Relaxed structures: Fm-3m MgO(100) on Fm-3m SrO(100)

8 cells of MgO(100) on 5 of SrO(100), with [010] along [01-3]; the film is strained by −2.7% and −2.7% in the plane and +1.8% along its normal. The learned potential PET-MAD placed the film on the substrate, for up to three pairs of terminations. DFT then relaxed up to 6 Å on each side of the interface, with the rest of the substrate held and the rest of the film rigid, and the same atoms of each slab alone.

The strained slab of Fm-3m MgO(100) alone (72 Mg and 72 O atoms), relaxed in r2SCAN+rVV10:
144
Lattice="3.6408 7.2816 0 -7.2816 3.6408 0 0 0 30.24" pbc="T T F"
Mg -0.442 2.282 6.594
O -2.263 3.192 6.557
Mg -4.083 4.102 6.594
O 0.468 4.102 6.557
O -5.904 5.012 6.557
Mg -1.352 5.012 6.594
O -3.173 5.922 6.557
Mg 1.378 5.922 6.594
Mg -4.993 6.833 6.594
O -0.442 6.833 6.557
Mg -2.263 7.743 6.594
O 2.288 7.743 6.557
O -4.083 8.653 6.557
Mg 0.468 8.653 6.594
O -1.352 9.563 6.557
Mg -3.173 10.473 6.594
O -0.442 2.282 8.719
Mg -2.263 3.192 8.713
O -4.083 4.102 8.719
Mg 0.468 4.102 8.713
Mg -5.903 5.012 8.713
O -1.352 5.012 8.719
Mg -3.173 5.922 8.713
O 1.378 5.922 8.719
O -4.993 6.833 8.719
Mg -0.442 6.833 8.713
O -2.263 7.743 8.719
Mg 2.288 7.743 8.713
Mg -4.083 8.653 8.713
O 0.468 8.653 8.719
Mg -1.352 9.563 8.713
O -3.173 10.473 8.719
Mg -0.442 2.282 10.854
O -2.262 3.192 10.854
Mg -4.083 4.102 10.854
O 0.468 4.102 10.854
O -5.903 5.012 10.854
Mg -1.352 5.012 10.854
O -3.172 5.922 10.854
Mg 1.379 5.922 10.854
Mg -4.993 6.833 10.854
O -0.442 6.833 10.854
Mg -2.262 7.743 10.854
O 2.289 7.743 10.854
O -4.083 8.653 10.854
Mg 0.468 8.653 10.854
O -1.352 9.563 10.854
Mg -3.172 10.473 10.854
O -0.442 2.282 12.99
Mg -2.262 3.192 12.99
O -4.083 4.102 12.99
Mg 0.468 4.102 12.99
Mg -5.903 5.012 12.99
O -1.352 5.012 12.99
Mg -3.172 5.922 12.99
O 1.379 5.922 12.99
O -4.993 6.833 12.99
Mg -0.442 6.833 12.99
O -2.262 7.743 12.99
Mg 2.289 7.743 12.99
Mg -4.083 8.653 12.99
O 0.469 8.653 12.99
Mg -1.352 9.563 12.99
O -3.172 10.473 12.99
Mg -0.442 2.282 15.12
O -2.262 3.192 15.12
Mg -4.083 4.102 15.12
O 0.468 4.102 15.12
O -5.903 5.012 15.12
Mg -1.352 5.012 15.12
O -3.172 5.922 15.12
Mg 1.379 5.922 15.12
Mg -4.993 6.833 15.12
O -0.442 6.833 15.12
Mg -2.262 7.743 15.12
O 2.289 7.743 15.12
O -4.083 8.653 15.12
Mg 0.469 8.653 15.12
O -1.352 9.563 15.12
Mg -3.172 10.473 15.12
O -0.442 2.282 17.25
Mg -2.262 3.192 17.25
O -4.083 4.102 17.25
Mg 0.468 4.102 17.25
Mg -5.903 5.012 17.25
O -1.352 5.012 17.25
Mg -3.172 5.922 17.25
O 1.379 5.922 17.25
O -4.993 6.833 17.25
Mg -0.442 6.833 17.25
O -2.262 7.743 17.25
Mg 2.289 7.743 17.25
Mg -4.083 8.653 17.25
O 0.469 8.653 17.25
Mg -1.352 9.563 17.25
O -3.172 10.473 17.25
Mg -0.444 2.281 19.383
O -2.264 3.192 19.363
Mg -4.084 4.101 19.383
O 0.467 4.102 19.363
O -5.905 5.012 19.363
Mg -1.354 5.012 19.383
O -3.174 5.922 19.363
Mg 1.377 5.922 19.383
Mg -4.995 6.832 19.383
O -0.443 6.832 19.363
Mg -2.264 7.742 19.383
O 2.287 7.743 19.363
O -4.084 8.653 19.363
Mg 0.467 8.652 19.383
O -1.354 9.563 19.363
Mg -3.174 10.473 19.383
O -0.445 2.281 21.489
Mg -2.265 3.191 21.508
O -4.086 4.101 21.489
Mg 0.465 4.101 21.508
Mg -5.906 5.011 21.508
O -1.355 5.012 21.489
Mg -3.176 5.922 21.508
O 1.376 5.922 21.489
O -4.996 6.832 21.489
Mg -0.445 6.832 21.508
O -2.265 7.742 21.489
Mg 2.286 7.742 21.508
Mg -4.086 8.652 21.508
O 0.465 8.652 21.489
Mg -1.355 9.562 21.508
O -3.175 10.473 21.489
Mg -0.445 2.281 23.631
O -2.266 3.191 23.642
Mg -4.086 4.101 23.631
O 0.465 4.102 23.642
O -5.906 5.012 23.642
Mg -1.356 5.012 23.631
O -3.176 5.922 23.642
Mg 1.375 5.922 23.631
Mg -4.996 6.832 23.631
O -0.445 6.832 23.642
Mg -2.266 7.742 23.631
O 2.285 7.742 23.642
O -4.086 8.653 23.642
Mg 0.465 8.652 23.631
O -1.355 9.563 23.642
Mg -3.176 10.473 23.631
